Relaxed structures: amorphous SiO2/HfO2 with an oxide layer of 50% Ba and 50% Zr

Each slab has the added oxide between SiO2 below and HfO2 above. Learned potentials melted, quenched and relaxed it. DFT then relaxed only its middle, for up to 12 steps.

A slab (Ba4Hf24O108Si24Zr4), relaxed in r2SCAN:
164
Lattice="10.5 0 0 0 10.5 0 0 0 29" pbc="T T F"
O 8.038 7.598 5.065
O 9.515 9.741 5.088
O 1.297 8.131 5.15
O 1.598 0.231 5.315
O 1.614 5.299 5.268
O 8.597 4.931 5.45
O 6.602 9.758 5.544
O 2.584 2.646 5.564
Si 0.568 9.525 5.648
Si 8.099 9.102 5.695
O 4.185 0.449 6.026
Si 8.619 6.443 6.029
Si 1.216 6.733 5.991
Si 2.69 1.112 6.147
O 0.085 3.268 6.062
Si 1.607 3.85 6.072
O 10.165 6.702 6.431
Si 9.147 3.828 6.526
O 7.977 2.748 6.692
Si 5.559 10.349 6.684
O 2.138 6.81 7.326
O 8.351 9.051 7.307
O 0.426 9.484 7.274
O 6.371 1.012 7.431
O 7.773 6.522 7.402
O 2.039 4.202 7.591
O 2.243 1.185 7.717
O 9.152 0.88 7.892
Si 7.746 1.691 7.888
O 5.19 9.317 7.915
O 9.245 4.48 8.034
Si 9.56 9.828 8.062
Si 2.451 5.575 8.339
Si 8.066 5.465 8.582
O 4.051 5.562 8.584
O 6.657 4.666 8.661
O 5.998 7.218 9.23
Si 2.617 1.479 9.283
Si 5.207 8.618 9.338
Si 5.486 5.661 9.362
O 4.255 1.431 9.481
O 7.118 1.819 9.465
O 9.946 9.546 9.609
O 1.602 5.482 9.709
O 1.971 2.857 9.895
O 8.726 6.161 9.886
O 3.78 8.233 10.003
O 1.782 0.373 10.101
Si 5.764 1.075 10.129
O 5.892 9.863 10.172
Si 1.235 4.126 10.563
Si 0.63 9.897 10.679
O 10.095 4.086 10.81
O 5.551 5.36 10.941
O 1.466 8.606 11.134
Si 9.317 5.508 11.259
Si 3.018 8.258 11.462
O 5.702 1.242 11.716
O 10.468 0.009 12.034
O 7.931 9.776 11.989
O 1.82 4.357 12.07
O 0.029 6.24 12.075
O 7.978 5.366 12.171
O 2.801 6.795 12.169
Si 6.366 5.909 12.306
O 3.861 9.196 12.45
O 6.212 7.521 12.483
Zr 5.995 9.648 12.502
Si 1.543 5.89 12.709
Si 9.18 9.94 12.95
O 5.696 5.15 13.529
O 9.628 8.561 13.686
Ba 5.242 2.642 13.838
O 9.072 0.573 14.128
O 6.31 0.011 14.182
Ba 10.237 3.575 14.213
O 1.563 5.785 14.28
Ba 1.282 10.449 14.728
O 3.556 0.864 14.94
Ba 4.219 6.793 14.972
O 7.761 2.79 15.157
O 8.851 5.702 15.329
Zr 9.22 7.727 15.501
Zr 7.699 0.576 15.694
O 0.432 2.029 15.959
O 7.882 9.049 15.975
Si 4.43 0.375 16.166
Zr 7.628 4.393 16.248
O 0.333 8.661 16.189
O 5.715 1.445 16.284
O 5.816 5.198 16.293
O 4.806 9.291 16.307
O 8.851 0.788 17.448
O 3.767 0.702 17.66
O 9.279 3.959 17.679
O 9.462 7.059 17.81
Hf 0.132 1.976 17.875
O 4.236 7.022 17.878
O 1.129 0.135 18.036
O 1.345 3.741 18.049
O 4.215 3.65 18.031
O 6.763 7.093 18.018
O 6.776 3.599 18.064
O 1.503 7.038 18.065
O 6.425 0.094 18.244
Hf 0.322 8.735 18.198
Hf 5.518 8.718 18.188
Hf 5.387 5.367 18.336
Hf 5.381 1.983 18.394
Hf 0.198 5.413 18.402
Hf 8.057 0.277 19.427
O 3.969 9.021 19.443
O 9.209 9.063 19.383
Hf 2.694 0.249 19.465
Hf 2.794 3.631 19.522
Hf 2.913 7.156 19.513
Hf 8.101 7.197 19.499
O 9.281 1.98 19.6
Hf 8.167 3.668 19.568
O 3.954 5.407 19.818
O 9.289 5.429 19.829
O 1.473 1.924 19.892
O 3.994 1.857 19.858
O 6.741 5.403 19.949
O 1.507 8.881 19.937
O 6.75 1.966 19.983
O 1.465 5.405 20.004
O 6.75 8.797 19.974
O 2.638 0.164 21.625
O 7.888 0.164 21.63
O 2.636 3.664 21.628
O 7.888 3.663 21.631
O 2.638 7.164 21.624
O 7.89 7.163 21.63
O 0.11 0.164 21.818
O 5.36 0.164 21.822
O 0.108 3.665 21.822
O 5.358 3.662 21.822
O 0.109 7.164 21.821
O 5.362 7.163 21.821
Hf 1.224 1.915 22.109
Hf 6.476 1.914 22.114
Hf 1.223 5.415 22.108
Hf 6.475 5.412 22.112
Hf 1.225 8.914 22.107
Hf 6.476 8.913 22.111
Hf 3.888 0.162 23.212
Hf 9.141 0.162 23.213
Hf 3.887 3.661 23.212
Hf 9.138 3.663 23.216
Hf 3.888 7.162 23.209
Hf 9.139 7.163 23.214
O 2.593 1.915 23.584
O 5.035 1.913 23.639
O 7.845 1.916 23.589
O 10.286 1.912 23.636
O 2.592 5.418 23.583
O 5.033 5.411 23.634
O 7.843 5.415 23.588
O 10.285 5.414 23.637
O 2.594 8.917 23.581
O 5.035 8.912 23.634
O 7.844 8.916 23.587
O 10.287 8.914 23.634

A slab (Ba4Hf24O108Si24Zr4), relaxed in r2SCAN:
164
Lattice="10.5 0 0 0 10.5 0 0 0 30" pbc="T T F"
O 6.117 7.909 5.538
O 3.55 8.438 5.477
O 8.722 7.001 5.709
O 0.806 8.001 5.671
O 2.307 5.9 5.918
O 5.354 0.035 6.136
Si 2.321 7.546 6.099
O 6.654 5.325 6.179
Si 4.986 8.916 6.163
Si 7.18 6.887 6.269
O 6.625 2.439 6.54
Si 10.06 7.42 6.575
O 7.717 10.283 7.005
Si 6.469 0.862 7.061
O 0.992 3.598 7.112
Si 6.401 3.985 7.122
Si 1.484 5.181 7.166
O 0.138 6.085 7.336
O 9.618 8.591 7.627
O 4.889 4.062 7.691
O 2.421 7.739 7.714
O 7.299 7.582 7.755
O 4.834 8.659 7.77
Si 8.091 9.01 7.992
O 7.447 4.266 8.321
Si 1.266 2.675 8.447
O 2.571 5.163 8.392
O 0.709 1.144 8.559
O 2.889 2.609 8.638
Si 3.432 8.661 8.564
O 2.777 10.134 8.556
O 6.251 1.048 8.685
Si 3.678 4.028 8.758
O 7.859 9.486 9.489
Si 1.667 0.247 9.552
O 0.557 3.445 9.705
Si 7.906 4.857 9.797
O 9.093 6.017 9.943
Si 6.812 0.163 9.977
O 3.551 8.017 10.02
O 4.034 5.379 10.154
O 4.393 3.163 10.318
O 1.405 6.48 10.3
O 0.831 9.614 10.353
O 6.501 5.332 10.509
O 7.771 1.272 10.629
Si 3.002 6.598 10.604
O 2.497 1.069 10.685
O 8.507 3.667 10.72
Si 10.409 6.282 10.928
O 5.84 9.975 11.004
Si 5.293 4.385 11.179
Si 0.634 3.503 11.34
Si 3.304 2.312 11.398
Si 7.642 2.563 11.545
O 2.223 3.504 11.658
O 10.134 7.704 11.744
Si 0.237 9.261 11.831
O 6.247 3.215 11.859
O 0.05 4.946 11.852
O 0.066 2.152 12.042
O 3.251 6.908 12.176
O 9.434 10.215 12.156
O 4.605 4.751 12.602
Ba 4.032 9.648 12.63
O 4.008 1.751 12.676
Si 9.572 1.204 12.922
O 8.199 2.053 12.979
Ba 7.455 8.294 13.045
O 1.306 9.566 12.999
Si 3.937 6.006 13.365
O 5.205 6.811 13.997
O 9.95 0.806 14.406
O 2.771 5.589 14.352
O 5.918 9.443 14.699
Zr 1.379 0.11 14.882
O 1.756 2.243 14.942
O 3.355 10.463 15.092
Ba 4.33 2.597 15.169
O 8.116 6.708 15.167
O 10.045 3.833 15.505
Zr 6.208 6.364 15.826
Si 0.837 3.002 16.056
O 0.666 9.319 16.083
Hf 4.729 9.498 16.245
O 4.592 5.212 16.314
Hf 2.727 5.978 16.335
Zr 9.321 5.453 16.462
O 3.1 7.946 16.507
O 7.207 4.724 16.628
O 0.566 6.589 16.61
Ba 8.792 0.052 16.728
O 1.759 4.137 16.829
O 0.471 1.687 17.018
O 5.901 7.897 17.043
O 5.36 0.65 17.142
Hf 1.194 8.236 17.829
O 9.773 4.441 18.194
O 8.045 6.439 18.372
O 7.742 2.564 18.45
O 2.662 6.142 18.48
O 0.001 9.66 18.495
O 2.593 9.809 18.456
Zr 6.706 4.459 18.592
O 7.182 9.815 18.642
Hf 1.123 0.85 18.823
O 2.111 2.773 18.915
Hf 6.384 1.127 19.012
O 5.195 3.131 19.034
Hf 1.16 4.705 18.982
Hf 6.71 7.923 19.037
O 5.518 5.953 19.293
O 0.31 6.825 19.255
O 4.926 8.3 19.904
O 10.263 1.454 19.987
O 4.785 0.856 20.162
Hf 3.607 2.64 20.197
Hf 8.949 2.799 20.21
Hf 9.175 6.181 20.17
Hf 3.769 6.453 20.168
Hf 3.56 9.718 20.247
O 7.718 4.569 20.448
O 2.348 0.932 20.636
O 10.409 4.452 20.571
O 2.797 4.6 20.587
O 7.831 7.723 20.649
O 7.52 1.361 20.681
O 2.499 7.996 20.666
O 3.655 2.779 22.317
O 8.904 2.776 22.316
O 3.656 6.267 22.316
O 8.904 6.273 22.315
O 3.658 9.768 22.311
O 8.91 9.77 22.315
O 1.125 2.771 22.506
O 6.376 2.773 22.51
O 1.126 6.27 22.507
O 6.377 6.271 22.512
O 1.13 9.771 22.514
O 6.381 9.769 22.504
Hf 2.242 1.023 22.796
Hf 7.494 1.023 22.792
Hf 2.245 4.522 22.798
Hf 7.494 4.522 22.798
Hf 2.245 8.02 22.794
Hf 7.497 8.02 22.797
Hf 4.907 2.771 23.902
Hf 10.156 2.771 23.9
Hf 4.907 6.269 23.903
Hf 10.158 6.27 23.901
Hf 4.91 9.768 23.895
Hf 10.157 9.77 23.903
O 0.801 1.023 24.325
O 3.611 1.024 24.267
O 6.052 1.018 24.317
O 8.858 1.025 24.268
O 0.805 4.519 24.324
O 3.612 4.528 24.276
O 6.056 4.518 24.327
O 8.863 4.528 24.273
O 0.807 8.018 24.323
O 3.614 8.021 24.266
O 6.057 8.023 24.324
O 8.864 8.023 24.273

A slab (Ba4Hf24O108Si24Zr4), relaxed in r2SCAN:
164
Lattice="10.5 0 0 0 10.5 0 0 0 29" pbc="T T F"
O 10.174 3.996 5.077
O 0.719 6.55 5.145
O 10.313 9.225 5.238
O 7.575 3.194 5.379
O 9.475 1.37 5.468
O 2.319 4.42 5.456
O 6.128 1.006 5.555
O 4.923 3.544 5.73
Si 0.816 5 5.709
Si 9.132 2.937 5.786
Si 0.765 8.012 5.849
O 2.261 8.677 5.909
O 4.152 6.164 5.998
Si 10.264 0.127 6.122
Si 6.217 2.586 6.056
O 5.412 8.695 6.132
Si 3.755 4.588 6.228
O 3.888 0.28 6.308
O 1.303 0.606 6.338
Si 5.433 10.312 6.449
Si 2.505 10.096 6.711
Si 4.936 7.294 6.874
O 0.504 5.069 7.307
O 6.242 6.45 7.321
O 9.269 3.171 7.39
O 0.287 7.834 7.393
O 9.679 10.195 7.585
O 6.409 2.52 7.681
O 8.171 8.088 7.743
O 3.454 4.271 7.792
O 6.099 10.469 7.932
Si 9.619 8.668 8.143
Si 9.75 4.507 8.175
O 4.032 7.667 8.178
O 8.523 5.543 8.301
Si 7.463 6.754 8.314
O 2.544 9.824 8.303
Si 6.594 1.3 8.743
Si 3.313 8.684 9.181
O 8.069 1.338 9.375
Si 3.401 4.123 9.416
O 10.366 4.085 9.577
O 9.808 8.673 9.744
O 4.847 4.715 9.83
O 3.284 2.547 9.895
O 7.105 6.939 9.895
O 5.597 1.474 9.975
O 2.293 7.835 10.1
O 4.402 9.319 10.196
O 2.417 4.87 10.499
Si 8.552 1.466 10.925
Si 4.408 1.947 10.918
O 9.889 0.538 11.021
Si 9.84 4.245 11.076
O 9.181 5.732 11.216
Si 7.595 6.094 11.194
Si 9.931 9.429 11.183
O 6.881 4.658 11.283
O 8.95 2.96 11.409
Si 5.273 4.663 11.394
Si 2.01 7.957 11.687
Si 4.398 9.621 11.794
O 3.975 0.709 11.89
O 7.405 1.011 11.921
O 4.87 3.158 11.925
O 0.828 9.02 11.879
O 0.524 4.201 12.14
Si 2.005 4.943 12.111
O 4.75 5.925 12.244
O 8.822 8.945 12.233
O 1.649 6.546 12.36
O 3.271 8.63 12.477
O 7.314 6.821 12.588
O 5.699 9.173 12.605
O 2.704 4.245 13.33
Zr 7.283 10.39 13.554
Zr 5.557 7.118 13.738
Zr 8.988 7.494 13.772
O 8.978 0.578 14.546
Ba 0.216 2.884 14.494
O 9.345 5.7 14.647
O 7.465 8.486 14.596
O 6.003 0.733 14.668
Ba 4.556 2.982 14.82
O 5.864 5.491 14.81
O 10.34 8.384 14.88
O 4.702 7.711 15.48
O 2.196 2.389 15.839
Hf 9.717 9.956 15.982
Ba 2.085 7.813 16.201
O 1.013 10.454 16.4
Zr 9.069 5.539 16.617
Hf 5.421 6.04 16.745
O 8.953 3.579 16.841
O 7.403 6.79 16.784
Ba 5.661 9.924 16.773
O 4.43 1.608 17.211
O 5.492 4.138 17.332
Hf 2.316 1.29 17.389
O 0.366 6.004 17.365
O 3.546 6.149 17.524
O 9.094 0.711 17.624
O 9.212 8.623 17.554
O 3.25 9.797 17.824
O 0.58 2.371 18.421
Hf 9.057 2.528 18.508
Hf 4.988 2.795 18.726
O 5.785 6.748 18.735
Hf 7.639 7.438 18.699
O 8.731 5.824 18.752
O 6.993 2.102 19.006
O 2.974 2.389 19.064
O 7.245 9.5 19.144
Hf 9.723 9.838 19.133
Hf 0.19 6.16 19.341
O 1.785 7.592 19.27
O 1.069 10.418 19.37
Hf 3.713 6.198 19.475
O 1.905 5.021 19.636
Hf 2.714 9.301 19.618
Hf 1.456 3.179 20.043
O 10.037 4.177 20.071
O 4.507 4.443 20.099
O 9.551 7.965 20.076
O 4.949 0.937 20.167
O 9.085 0.989 20.187
O 4.202 8.059 20.23
Hf 6.902 0.508 20.275
O 2.932 2.76 21.79
O 8.182 2.762 21.794
O 2.923 6.246 21.793
O 8.173 6.246 21.795
O 2.93 9.75 21.792
O 8.182 9.75 21.793
O 0.206 2.752 21.985
O 5.457 2.755 21.987
O 0.2 6.248 21.989
O 5.449 6.254 21.994
O 0.206 9.746 21.981
O 5.452 9.751 21.988
Hf 4.342 1.004 22.276
Hf 9.593 0.999 22.275
Hf 4.336 4.503 22.28
Hf 9.583 4.498 22.28
Hf 4.336 8.001 22.28
Hf 9.588 7.997 22.277
Hf 1.673 2.751 23.372
Hf 6.924 2.754 23.377
Hf 1.669 6.246 23.376
Hf 6.92 6.252 23.38
Hf 1.672 9.747 23.372
Hf 6.922 9.751 23.374
O 2.964 1.003 23.741
O 8.216 1.004 23.741
O 2.961 7.999 23.747
O 8.213 7.999 23.745
O 0.525 0.997 23.8
O 5.776 1.002 23.802
O 0.518 4.498 23.806
O 2.96 4.5 23.75
O 5.769 4.502 23.809
O 8.21 4.502 23.756
O 0.521 8 23.805
O 5.771 8.006 23.81

A slab (Ba4Hf24O108Si24Zr4), relaxed in r2SCAN:
164
Lattice="10.5 0 0 0 10.5 0 0 0 30" pbc="T T F"
O 3.506 0.895 5.43
O 6.03 0.002 5.557
O 0.724 1.404 5.58
O 8.492 1.073 5.658
O 3.828 8.836 5.869
Si 4.524 10.298 6.093
Si 2.151 1.126 6.313
Si 9.848 1.529 6.437
O 1.508 7.546 6.43
Si 7.138 0.727 6.503
O 4.62 3.964 6.542
O 7.426 4.479 6.486
O 1.972 4.996 6.639
O 9.909 5.659 6.72
O 9.697 3.078 6.844
Si 2.565 8.672 6.913
O 1.912 10.171 7.035
O 6.497 2.115 7.073
Si 6.124 3.7 7.145
Si 0.924 6.165 7.104
O 2.488 2.455 7.209
Si 3.104 3.962 7.209
Si 8.919 4.444 7.192
O 4.598 0.019 7.731
O 7.571 10.186 7.686
O 9.974 0.565 7.75
O 3.237 8.404 8.387
Si 8.942 10.105 8.568
O 6.092 4.233 8.688
O 3.309 4.565 8.674
O 0.801 6.593 8.673
O 8.658 4.427 8.81
O 9.435 8.549 8.803
Si 4.135 9.627 9.016
Si 4.637 3.994 9.479
Si 10.437 7.541 9.641
O 4.52 2.41 9.664
O 5.473 9.141 9.729
O 3.354 0.083 10.059
O 8.852 0.064 10.169
Si 8.387 5.32 10.17
O 6.94 6.043 10.182
O 9.506 6.45 10.412
O 0.942 8.369 10.588
Si 3.469 1.612 10.662
O 2.085 2.37 10.698
O 4.671 4.817 10.864
O 7.411 8.522 11.187
Si 5.805 8.702 11.23
Si 5.747 5.943 11.274
Ba 10.363 2.161 11.406
O 8.432 4.312 11.487
O 4.988 7.331 11.47
Si 8.506 9.643 11.541
O 4.244 1.613 12.093
Si 0.837 8.755 12.208
O 9.686 8.863 12.262
O 6.482 2.939 12.494
O 5.475 9.657 12.468
O 1.169 10.375 12.486
O 7.877 0.233 12.567
O 6.406 5.561 12.683
Si 7.354 4.253 12.774
Si 5.174 2.261 13.248
O 1.601 7.772 13.155
Si 6.606 10.239 13.513
O 1.222 2.233 13.697
Si 1.528 0.627 13.924
Ba 2.454 4.764 13.993
O 5.909 1.054 14.133
O 8.064 4.315 14.196
O 4.427 3.172 14.291
O 2.91 0.152 14.513
O 7.041 9.14 14.558
O 0.335 0.439 15.075
O 0.164 4.431 15.051
Ba 3.219 8.175 15.291
Si 7.983 5.322 15.512
O 9.004 6.623 15.546
O 6.577 6.099 15.644
Zr 0.31 2.625 15.701
O 1.846 6.227 16.076
Zr 7.185 7.985 16.244
Ba 4.287 1.192 16.321
O 1.995 2.934 16.626
O 8.565 4.456 16.743
Zr 0.104 5.821 16.668
O 5.425 8.705 16.802
O 9.336 1.881 16.902
O 1.48 9.124 16.948
O 8.827 9.041 17.002
Zr 10.384 10.341 17.009
O 0.852 1.255 18.311
Hf 8.506 3.219 18.426
O 0.187 4.316 18.355
O 10.321 6.976 18.399
O 7.139 7.256 18.386
O 6.806 2.021 18.478
O 3.723 2.002 18.642
O 3.532 7.32 18.551
O 3.608 9.843 18.649
O 3.591 4.482 18.711
O 6.851 4.503 18.682
Hf 1.94 3.112 18.775
O 7.031 9.739 18.834
Hf 5.266 8.533 18.881
Hf 1.93 8.565 18.875
O 10.475 9.53 18.974
Hf 8.719 8.472 19.104
Hf 5.274 3.277 19.199
O 8.96 1.749 19.86
Hf 0.022 5.726 20.087
Hf 3.479 5.939 20.113
Hf 7.051 5.893 20.128
Hf 0.178 0.677 20.201
Hf 3.595 0.655 20.228
Hf 7.098 0.691 20.166
O 1.685 7.024 20.247
O 5.332 7.024 20.274
O 8.813 4.452 20.384
O 1.851 1.886 20.468
O 1.739 4.513 20.525
O 8.777 7 20.472
O 5.354 1.83 20.592
O 1.899 9.79 20.598
O 5.255 9.786 20.623
O 5.283 4.579 20.705
O 8.748 9.833 20.698
O 0.054 0.428 22.287
O 3.55 0.426 22.291
O 7.053 0.427 22.293
O 0.056 5.677 22.283
O 3.541 5.678 22.284
O 7.046 5.677 22.279
O 0.055 3.151 22.486
O 3.553 3.15 22.484
O 7.057 3.152 22.481
O 0.049 8.402 22.479
O 3.548 8.402 22.485
O 7.05 8.401 22.476
Hf 1.803 4.268 22.772
Hf 5.303 4.267 22.765
Hf 8.806 4.266 22.768
Hf 1.799 9.519 22.772
Hf 5.3 9.518 22.775
Hf 8.801 9.519 22.771
Hf 0.055 1.679 23.875
Hf 3.554 1.681 23.875
Hf 7.056 1.684 23.875
Hf 0.049 6.933 23.869
Hf 3.546 6.929 23.869
Hf 7.048 6.931 23.864
O 1.802 0.388 24.247
O 5.303 0.388 24.248
O 8.808 0.388 24.245
O 1.8 5.639 24.245
O 5.296 5.638 24.234
O 8.799 5.64 24.235
O 1.806 2.83 24.302
O 5.307 2.831 24.295
O 8.804 2.831 24.302
O 1.795 8.081 24.299
O 5.301 8.078 24.297
O 8.796 8.081 24.296

A slab (Ba4Hf24O108Si24Zr4), relaxed in r2SCAN:
164
Lattice="10.5 0 0 0 10.5 0 0 0 29" pbc="T T F"
O 4.682 3.587 5.027
O 3.889 1.062 5.111
O 7.399 4.626 5.139
O 5.248 6.187 5.104
O 4.439 8.883 5.201
O 0.279 1.008 5.543
O 2.062 2.992 5.463
Si 5.783 4.693 5.522
Si 3.622 2.554 5.75
O 9.86 3.636 5.715
O 8.658 9.953 5.8
O 9.553 6.292 5.873
Si 5.192 7.603 5.899
Si 4.602 10.347 5.908
Si 0.587 2.57 6.035
Si 8.778 4.847 6.039
O 6.201 0.14 6.076
O 6.732 8.081 6.176
O 0.325 8.695 6.31
Si 10.162 10.208 6.341
Si 7.301 9.563 6.578
Si 10.303 7.266 6.964
O 5.727 4.439 7.114
O 4.367 7.405 7.269
O 3.867 2.398 7.369
O 4.069 10.345 7.453
O 8.222 4.952 7.586
O 1.017 6.368 7.58
O 0.714 2.523 7.651
O 10.142 0.188 7.895
O 9.318 7.638 8.208
O 7.586 9.566 8.181
Si 6.739 4.906 8.272
Si 4.22 1.172 8.395
Si 10.347 1.604 8.662
Si 4.479 6.776 8.742
O 6.022 6.224 8.771
O 3.223 5.786 8.957
O 8.979 2.37 9.074
Si 1.616 6.223 9.106
O 5.676 1.312 9.184
Si 8.456 8.609 9.217
O 6.769 3.802 9.396
O 3.19 1.001 9.622
O 0.883 4.934 9.89
O 1.484 7.532 9.946
O 0.636 1.266 9.989
Si 8.116 3.277 10.07
O 4.696 7.747 10.059
O 7.444 7.793 10.176
O 9.33 9.412 10.37
O 8.856 4.593 10.693
Si 6.06 1.436 10.771
Si 6.074 7.311 10.923
Si 3.372 1.004 11.228
O 7.372 2.352 11.207
Si 10.456 4.655 11.175
O 6.427 0.026 11.424
O 6.022 5.821 11.434
Si 0.596 1.676 11.528
O 4.715 1.968 11.542
O 10.463 3.118 11.74
O 2.154 1.856 11.932
Si 9.646 9.544 11.973
Ba 2.598 7.806 12.065
O 3.472 10.191 12.081
O 10.218 0.571 12.292
O 5.978 8.185 12.322
O 0.237 5.524 12.486
Si 6.62 9.596 12.732
O 0.124 8.566 12.756
O 8.252 9.465 12.904
Ba 7.231 4.64 13.06
O 2.563 5.986 14.191
O 6.002 10.079 14.158
Ba 3.529 1.582 14.262
Zr 0.815 4.804 14.392
O 4.992 4.704 14.521
O 9.365 3.973 14.586
O 1.654 3.193 14.706
O 4.62 7.479 14.838
Si 3.989 5.983 14.913
Ba 9.684 8.538 15.143
Zr 5.391 9.021 15.842
O 7.287 5.415 16.113
O 7.299 8.268 16.127
O 0.057 5.782 16.185
O 3.882 10.304 16.232
Zr 5.528 4.076 16.441
Zr 8.916 4.196 16.44
O 4.353 2.495 16.525
O 3.94 5.62 16.506
O 7.228 2.798 16.83
Hf 7.379 6.949 17.611
O 5.337 7.767 17.777
O 9.32 7.931 17.778
Hf 3.854 1.015 17.885
O 9.805 2.95 17.863
O 5.844 10.362 17.875
O 2.143 7.676 18.004
O 1.889 10.459 18.075
O 9.108 0.286 18.193
O 2.025 5.208 18.239
O 5.7 5.162 18.221
O 8.938 5.442 18.222
Hf 0.373 6.521 18.25
Hf 7.249 1.298 18.357
Hf 3.769 6.396 18.412
O 2.362 2.35 18.577
Hf 0.454 1.35 18.654
O 5.321 2.205 18.913
O 7.358 7.983 19.446
Hf 9.107 9.144 19.525
Hf 2.116 9.064 19.561
Hf 5.589 9.08 19.566
O 7.627 2.687 19.732
Hf 1.987 3.921 19.717
Hf 9.167 4 19.7
Hf 5.868 3.912 19.793
O 0.329 7.979 19.773
O 3.888 7.852 19.89
O 3.897 10.425 19.87
O 0.322 2.704 20.139
O 3.885 4.92 20.061
O 0.338 5.281 20.076
O 0.356 10.465 20.145
O 7.292 10.455 20.089
O 7.425 5.136 20.247
O 2.121 4.031 21.789
O 5.62 4.031 21.789
O 9.115 4.033 21.792
O 2.131 9.282 21.786
O 5.632 9.281 21.79
O 9.126 9.283 21.786
O 2.123 1.311 21.979
O 5.625 1.31 21.986
O 9.123 1.313 21.983
O 2.125 6.56 21.983
O 5.627 6.561 21.985
O 9.126 6.561 21.984
Hf 0.373 0.198 22.265
Hf 3.874 0.197 22.269
Hf 7.375 0.197 22.272
Hf 0.373 5.447 22.272
Hf 3.874 5.447 22.27
Hf 7.374 5.446 22.273
Hf 2.121 2.782 23.372
Hf 5.621 2.785 23.375
Hf 9.121 2.783 23.376
Hf 2.127 8.035 23.371
Hf 5.629 8.034 23.376
Hf 9.128 8.034 23.373
O 0.366 4.079 23.746
O 3.87 4.082 23.747
O 7.364 4.079 23.75
O 0.377 9.33 23.738
O 3.879 9.333 23.747
O 7.38 9.33 23.748
O 0.373 1.636 23.796
O 3.869 1.639 23.795
O 7.372 1.636 23.8
O 0.378 6.888 23.799
O 3.876 6.89 23.795
O 7.378 6.887 23.801

A slab (Ba4Hf24O108Si24Zr4), relaxed in r2SCAN:
164
Lattice="10.5 0 0 0 10.5 0 0 0 30" pbc="T T F"
O 6.951 3.549 5.447
O 6.337 0.711 5.516
O 4.456 2.57 5.817
O 8.089 6.135 5.772
O 9.718 8.455 5.829
Si 6.037 2.273 5.958
O 7.079 8.586 5.998
O 1.895 8.942 5.981
O 0.237 0.528 6.123
Si 7.242 4.876 6.419
Si 8.378 7.651 6.364
Si 0.393 9.435 6.422
Si 6.135 9.835 6.438
O 2.039 2.406 6.454
O 3.613 6.975 6.508
O 4.548 9.423 6.488
O 5.799 5.492 6.812
Si 3.227 8.515 6.836
O 9.952 2.892 6.944
Si 0.662 1.818 7.029
Si 3.451 2.865 7.073
O 3.433 4.455 7.355
Si 4.321 5.8 7.378
O 6.229 2.314 7.556
O 8.01 4.345 7.763
O 6.647 10.227 7.935
O 8.595 7.397 7.952
O 0.296 9.447 8.035
Si 8.977 3.139 8.227
O 2.76 8.645 8.41
O 3.767 2.085 8.49
Si 6.831 1.205 8.556
O 0.946 1.65 8.64
O 8.358 1.677 8.658
O 4.397 6.359 8.875
Si 1.286 8.733 9.097
O 0.512 7.299 9.274
Si 9.378 7.3 9.325
O 9.867 3.496 9.539
O 5.946 1.437 9.903
Si 4.54 2.309 9.93
Si 0.505 2.433 10.009
O 4.872 3.894 10.078
O 8.908 5.955 10.079
O 8.933 8.559 10.25
Si 4.564 5.512 10.287
O 1.301 9.507 10.498
O 1.614 3.299 10.825
O 3.047 5.546 10.873
O 10.436 1.276 10.993
O 3.725 1.689 11.201
O 5.679 6.204 11.198
Si 1.9 4.712 11.608
O 0.537 5.544 11.577
Si 9.454 5.653 11.565
Si 0.574 10.429 11.62
Si 8.79 8.502 11.86
O 8.714 4.387 12.206
O 7.271 8.691 12.315
O 9.132 7.006 12.446
O 9.872 9.62 12.398
O 1.766 0.343 12.617
Si 3.283 0.988 12.621
Zr 6.166 6.967 13.067
O 4.274 10.33 13.068
O 2.29 4.605 13.18
O 4.222 6.455 13.45
Ba 6.651 0.232 13.688
Si 8.157 4.176 13.722
O 3.181 2.109 13.801
O 7.686 2.646 13.973
O 7.067 5.365 13.987
Si 3.237 5.451 14.219
O 5.897 8.076 14.67
O 9.38 4.219 14.809
Ba 3.356 8.752 14.899
O 4.12 4.284 15.001
Si 3.67 2.724 15.211
O 2.423 6.329 15.287
O 0.107 1.079 15.473
O 4.973 1.861 15.666
Zr 9.045 2.297 15.656
O 7.71 0.754 16.115
O 2.538 2.717 16.381
Ba 0.336 5.491 16.495
Ba 6.394 6.011 16.52
O 7.483 3.324 17.003
Zr 1.208 1.294 17.081
Zr 6.346 1.758 17.116
O 2.615 10.292 17.128
O 8.644 6.686 17.202
O 10.048 2.903 17.348
O 10.423 0.703 18.671
O 4.979 1.927 18.668
O 4.57 8.302 18.779
O 7.588 1.395 18.938
Hf 8.658 3.44 18.911
O 4.646 5.015 18.877
O 9.88 5.069 18.936
O 2.332 1.57 19.038
O 2.124 4.958 18.975
O 7.348 5.054 18.986
O 2.078 8.245 19.001
O 9.885 8.506 18.989
O 7.354 8.591 19.008
Hf 3.245 9.939 19.025
Hf 8.67 6.814 19.142
Hf 3.475 3.296 19.355
Hf 3.412 6.655 19.407
Hf 8.764 10.138 19.401
O 10.129 3.023 20.344
O 4.879 10.328 20.303
Hf 5.976 8.514 20.439
Hf 0.817 1.371 20.471
Hf 6.094 1.531 20.469
Hf 0.714 4.911 20.476
Hf 6.048 5.008 20.508
Hf 0.708 8.403 20.528
O 10.141 6.686 20.746
O 4.835 3.24 20.815
O 7.402 3.24 20.828
O 4.84 6.742 20.792
O 2.143 10.134 20.82
O 7.344 6.755 20.916
O 10.054 10.211 20.941
O 2.128 3.234 20.953
O 2.144 6.647 20.983
O 7.345 10.263 20.969
O 0.983 1.465 22.601
O 6.232 1.466 22.607
O 0.983 4.966 22.602
O 6.233 4.965 22.608
O 0.984 8.465 22.603
O 6.234 8.464 22.607
O 3.511 1.46 22.803
O 8.759 1.46 22.803
O 3.511 4.961 22.801
O 8.759 4.961 22.802
O 3.512 8.461 22.799
O 8.761 8.46 22.803
Hf 2.398 3.21 23.086
Hf 7.647 3.211 23.091
Hf 2.398 6.71 23.085
Hf 7.647 6.71 23.091
Hf 2.399 10.21 23.086
Hf 7.648 10.209 23.092
Hf 4.984 1.459 24.192
Hf 10.236 1.46 24.186
Hf 4.983 4.96 24.191
Hf 10.235 4.96 24.188
Hf 4.983 8.459 24.19
Hf 10.236 8.459 24.189
O 1.03 3.212 24.558
O 3.838 3.211 24.613
O 6.279 3.212 24.565
O 9.09 3.211 24.613
O 1.031 6.713 24.56
O 3.838 6.71 24.613
O 6.279 6.713 24.565
O 9.09 6.709 24.616
O 1.03 10.214 24.559
O 3.839 10.21 24.614
O 6.279 10.212 24.564
O 9.091 10.21 24.615
